Relaxed structures: C2/c NdNbO4(010) on Cmcm Ta3N5(110)

2 cells of NdNbO4(010) on 1 of Ta3N5(110), with [101] along [1-10]; the film is strained by +3.9% and −3.6% in the plane and +0.4% along its normal. The learned potential PET-MAD placed the film on the substrate, for up to three pairs of terminations. DFT then relaxed up to 6 Å on each side of the interface, with the rest of the substrate held and the rest of the film rigid, and the same atoms of each slab alone.

The interface (70 N, 16 Nb, 16 Nd, 64 O and 42 Ta atoms), relaxed in r2SCAN+rVV10:
208
Lattice="5.4743 0 0 0 10.272 0 0 0 60.48" pbc="T T F"
N 0.017 5.902 6.578
N 0.022 9.509 6.581
N 0.725 2.568 6.882
Ta 0.86 7.705 7.115
Ta 1.366 0.642 7.3
Ta 1.364 4.5 7.299
N 2.422 6.398 7.422
N 2.427 9.009 7.417
N 3.302 1.212 7.782
N 3.303 3.927 7.777
Ta 4.069 5.758 8.058
Ta 4.071 9.65 8.059
Ta 4.644 2.568 8.334
N 5.16 7.705 8.606
N 0.367 0.751 8.868
N 0.366 4.384 8.867
N 3.914 5.898 10.173
N 3.913 9.512 10.172
N 4.569 2.568 10.428
Ta 4.955 7.702 10.632
Ta 0.092 0.607 10.86
Ta 0.092 4.526 10.86
N 0.919 6.36 11.213
N 0.922 9.046 11.213
N 1.83 1.224 11.48
N 1.83 3.912 11.48
Ta 2.659 5.753 11.794
Ta 2.659 9.655 11.794
Ta 3.265 2.568 12.023
N 3.649 7.704 12.168
N 4.333 0.757 12.427
N 4.333 4.379 12.427
N 2.53 5.893 13.816
N 2.53 9.515 13.816
N 3.214 2.568 14.075
Ta 3.597 7.704 14.22
Ta 4.203 0.617 14.449
Ta 4.203 4.519 14.449
N 5.033 6.36 14.763
N 5.033 9.048 14.763
N 0.459 1.224 15.103
N 0.459 3.912 15.103
Ta 1.289 5.753 15.417
Ta 1.289 9.655 15.417
Ta 1.895 2.568 15.647
N 2.278 7.704 15.792
N 2.962 0.757 16.05
N 2.962 4.379 16.05
N 1.159 5.893 17.439
N 1.159 9.515 17.439
N 1.843 2.568 17.698
Ta 2.226 7.704 17.843
Ta 2.832 0.617 18.072
Ta 2.832 4.519 18.072
N 3.662 6.36 18.386
N 3.662 9.048 18.386
N 4.563 1.224 18.727
N 4.563 3.912 18.727
Ta 5.392 5.753 19.041
Ta 5.392 9.655 19.041
Ta 0.524 2.568 19.27
N 0.907 7.704 19.415
N 1.591 0.757 19.674
N 1.591 4.379 19.674
N 5.263 5.893 21.063
N 5.263 9.515 21.063
N 0.472 2.568 21.321
Ta 0.856 7.704 21.466
Ta 1.462 0.617 21.696
Ta 1.462 4.519 21.696
N 2.291 6.36 22.009
N 2.291 9.048 22.009
N 3.192 1.224 22.35
N 3.192 3.912 22.35
Ta 4.021 5.753 22.664
Ta 4.021 9.655 22.664
Ta 4.627 2.568 22.893
N 5.011 7.704 23.038
N 0.221 0.757 23.297
N 0.221 4.379 23.297
N 3.892 5.893 24.686
N 3.892 9.515 24.686
N 4.576 2.568 24.945
Ta 4.959 7.704 25.09
Ta 0.091 0.617 25.319
Ta 0.091 4.519 25.319
N 0.916 6.358 25.64
N 0.92 9.052 25.602
N 1.823 1.234 25.951
N 1.823 3.912 25.96
Ta 2.647 9.674 26.237
Ta 2.653 5.754 26.285
Ta 3.27 2.573 26.523
N 3.63 7.685 26.645
N 4.324 0.778 26.917
N 4.321 4.382 26.954
N 2.473 9.523 28.215
N 2.485 5.882 28.315
N 3.177 2.548 28.595
Ta 3.631 7.701 28.713
Ta 4.242 0.594 28.975
Ta 4.23 4.516 29
N 5.068 9.046 29.061
N 0.52 3.889 29.464
N 4.97 6.318 29.48
N 0.404 1.21 29.773
Ta 1.405 9.537 29.79
Ta 1.4 5.766 29.93
Ta 1.91 2.547 30.107
N 2.26 7.766 30.171
N 2.921 0.564 30.5
N 2.856 4.403 30.601
O 0.161 9.104 31.891
O 1.329 6.324 32.034
O 1.939 2.201 32.15
O 5.215 3.857 32.189
Nd 3.556 0.236 32.745
Nd 3.445 5.286 32.808
Nb 0.794 7.836 33.056
Nb 0.705 2.936 33.363
O 2.304 8.828 33.725
O 4.78 6.936 33.838
O 4.925 1.671 34.039
O 2.114 3.964 34.219
O 5.085 9.394 34.612
O 2.117 1.183 34.668
O 2.001 6.47 34.7
O 5.005 4.301 34.775
Nb 0.785 0.222 35.584
Nb 0.849 5.343 35.668
Nd 3.549 7.931 35.738
Nd 3.518 2.764 35.848
O 1.63 9.207 36.622
O 5.457 1.487 36.688
O 5.433 6.632 36.666
O 1.662 4.119 36.797
O 2.773 1.403 37.666
O 4.304 4.161 37.662
O 2.773 6.539 37.666
O 4.304 9.297 37.662
Nd 0.798 2.779 38.525
Nd 0.798 7.915 38.525
Nb 3.537 0.211 38.846
Nb 3.537 5.347 38.846
O 4.822 1.35 39.704
O 2.25 4.21 39.703
O 4.822 6.486 39.704
O 2.25 9.346 39.703
O 2.249 1.644 40.316
O 4.823 3.918 40.316
O 2.249 6.78 40.316
O 4.823 9.054 40.316
Nb 3.536 2.78 41.174
Nb 3.536 7.916 41.174
Nd 0.799 0.213 41.495
Nd 0.799 5.349 41.495
O 4.303 1.592 42.356
O 2.773 3.973 42.354
O 4.303 6.728 42.356
O 2.773 9.109 42.354
O 1.567 1.593 43.325
O 0.035 3.971 43.328
O 1.567 6.729 43.325
O 0.035 9.107 43.328
Nd 3.535 0.211 44.188
Nd 3.535 5.347 44.188
Nb 0.8 2.779 44.509
Nb 0.8 7.915 44.509
O 4.987 1.642 45.366
O 2.084 3.918 45.367
O 4.987 6.778 45.366
O 2.084 9.054 45.367
O 2.086 1.35 45.979
O 4.986 4.212 45.979
O 2.086 6.486 45.979
O 4.986 9.348 45.979
Nb 0.799 0.212 46.836
Nb 0.799 5.348 46.836
Nd 3.537 2.781 47.158
Nd 3.537 7.917 47.158
O 0.036 1.405 48.017
O 1.566 4.16 48.018
O 0.036 6.541 48.017
O 1.566 9.296 48.018
O 2.747 1.46 49.109
O 4.327 4.104 49.104
O 2.747 6.596 49.109
O 4.327 9.24 49.104
Nd 0.798 2.78 49.938
Nd 0.798 7.917 49.938
Nb 3.537 0.212 50.226
Nb 3.537 5.348 50.226
O 4.889 1.23 51.079
O 2.184 4.331 51.079
O 4.889 6.366 51.079
O 2.184 9.467 51.079
O 4.831 3.878 51.848
O 4.831 9.014 51.848
O 2.245 1.683 51.853
O 2.245 6.819 51.853
Nb 3.536 2.783 52.732
Nb 3.536 7.919 52.732
Nd 0.797 0.214 52.941
Nd 0.797 5.35 52.941
O 4.575 1.728 53.803
O 2.507 3.847 53.801
O 4.575 6.864 53.803
O 2.507 8.983 53.801

The strained slab of C2/c NdNbO4(010) alone (16 Nb, 16 Nd and 64 O atoms), relaxed in r2SCAN+rVV10:
96
Lattice="5.4743 0 0 0 10.272 0 0 0 35.84" pbc="T T F"
O 1.924 1.829 7.078
O 5.329 3.996 7.078
O 1.924 6.966 7.078
O 5.329 9.132 7.078
Nd 3.626 0.345 7.964
Nd 3.626 5.481 7.964
Nb 0.889 2.913 8.122
Nb 0.889 8.049 8.122
O 5.038 1.831 9.002
O 2.215 3.993 9.002
O 5.038 6.967 9.001
O 2.215 9.13 9.002
O 2.232 1.355 9.786
O 5.022 4.468 9.785
O 2.232 6.491 9.786
O 5.022 9.604 9.785
Nb 0.889 0.344 10.653
Nb 0.889 5.48 10.653
Nd 3.626 2.913 10.875
Nd 3.626 8.049 10.875
O 0.077 1.616 11.736
O 1.703 4.21 11.737
O 0.077 6.752 11.736
O 1.703 9.346 11.737
O 2.863 1.536 12.744
O 4.394 4.293 12.741
O 2.863 6.672 12.744
O 4.394 9.43 12.741
Nd 0.888 2.912 13.604
Nd 0.888 8.047 13.604
Nb 3.627 0.344 13.924
Nb 3.627 5.48 13.924
O 4.911 1.483 14.782
O 2.34 4.343 14.782
O 4.911 6.619 14.782
O 2.34 9.479 14.782
O 2.339 1.776 15.394
O 4.913 4.051 15.395
O 2.339 6.912 15.394
O 4.913 9.187 15.395
Nb 3.626 2.913 16.252
Nb 3.626 8.049 16.252
Nd 0.889 0.345 16.573
Nd 0.889 5.481 16.573
O 4.393 1.725 17.434
O 2.863 4.106 17.433
O 4.393 6.861 17.434
O 2.863 9.242 17.433
O 1.656 1.726 18.404
O 0.125 4.104 18.407
O 1.656 6.862 18.404
O 0.125 9.24 18.407
Nd 3.625 0.344 19.267
Nd 3.625 5.479 19.267
Nb 0.889 2.912 19.587
Nb 0.889 8.048 19.587
O 5.077 1.775 20.445
O 2.174 4.051 20.445
O 5.077 6.911 20.445
O 2.174 9.187 20.445
O 2.176 1.482 21.058
O 5.076 4.344 21.057
O 2.176 6.619 21.058
O 5.076 9.48 21.057
Nb 0.889 0.345 21.915
Nb 0.889 5.481 21.915
Nd 3.626 2.914 22.236
Nd 3.626 8.05 22.236
O 0.125 1.538 23.096
O 1.656 4.293 23.097
O 0.125 6.674 23.096
O 1.656 9.429 23.097
O 2.837 1.593 24.188
O 4.416 4.237 24.183
O 2.837 6.729 24.188
O 4.416 9.373 24.183
Nd 0.888 2.913 25.017
Nd 0.888 8.049 25.017
Nb 3.626 0.345 25.305
Nb 3.626 5.481 25.305
O 4.979 1.362 26.158
O 2.274 4.464 26.158
O 4.979 6.498 26.158
O 2.274 9.6 26.158
O 2.334 1.816 26.931
O 4.92 4.011 26.926
O 2.334 6.952 26.931
O 4.92 9.147 26.926
Nb 3.626 2.915 27.81
Nb 3.626 8.051 27.81
Nd 0.887 0.347 28.02
Nd 0.887 5.483 28.02
O 4.665 1.861 28.881
O 2.597 3.98 28.879
O 4.665 6.997 28.881
O 2.597 9.116 28.879
